Relaxed crystal structures

ZnBeO2 (Pmc21), relaxed in r2SCAN+rVV10:
{"group": "Pmc2_1", "cell": {"a": 2.887, "b": 5.204, "c": 4.79}, "sites": [["Be", "2a", 0, 0.3448, 0], ["Zn", "2b", 0.5, 0.8231, -0.0009], ["O", "2a", 0, 0.3795, 0.339], ["O", "2b", 0.5, 0.8089, 0.4106]]}

HgBeO2 (Cccm), relaxed in r2SCAN+rVV10:
{"group": "Cccm", "cell": {"a": 10.834, "b": 5.265, "c": 4.576}, "sites": [["Be", "4a", 0, 0, 0.25], ["Hg", "4e", 0.25, 0.25, 0], ["O", "8l", 0.0768, 0.1518, 0]]}

HgZnO2 (P42/mmc), relaxed in r2SCAN+rVV10:
{"group": "P4_2/mmc", "cell": {"a": 3.253, "c": 12.118}, "sites": [["Zn", "2e", 0, 0, 0.25], ["Hg", "2c", 0, 0.5, 0], ["O", "4i", 0, 0.5, 0.1623]]}

CdBeO2 (Pna21), relaxed in r2SCAN+rVV10:
{"group": "Pna2_1", "cell": {"a": 5.197, "b": 6.405, "c": 5.002}, "sites": [["Be", "4a", 0.0634, 0.1252, 0], ["Cd", "4a", 0.4103, 0.1222, 0.4933], ["O", "4a", 0.3751, 0.1714, 0.9312], ["O", "4a", 0.0268, 0.0758, 0.3211]]}

LiInO2 (Pna21), relaxed in r2SCAN+rVV10:
{"group": "Pna2_1", "cell": {"a": 5.9, "b": 6.607, "c": 5.147}, "sites": [["In", "4a", 0.1041, 0.1254, 0], ["Li", "4a", 0.4204, 0.1248, 0.5037], ["O", "4a", 0.433, 0.1195, 0.8803], ["O", "4a", 0.0884, 0.1263, 0.4051]]}
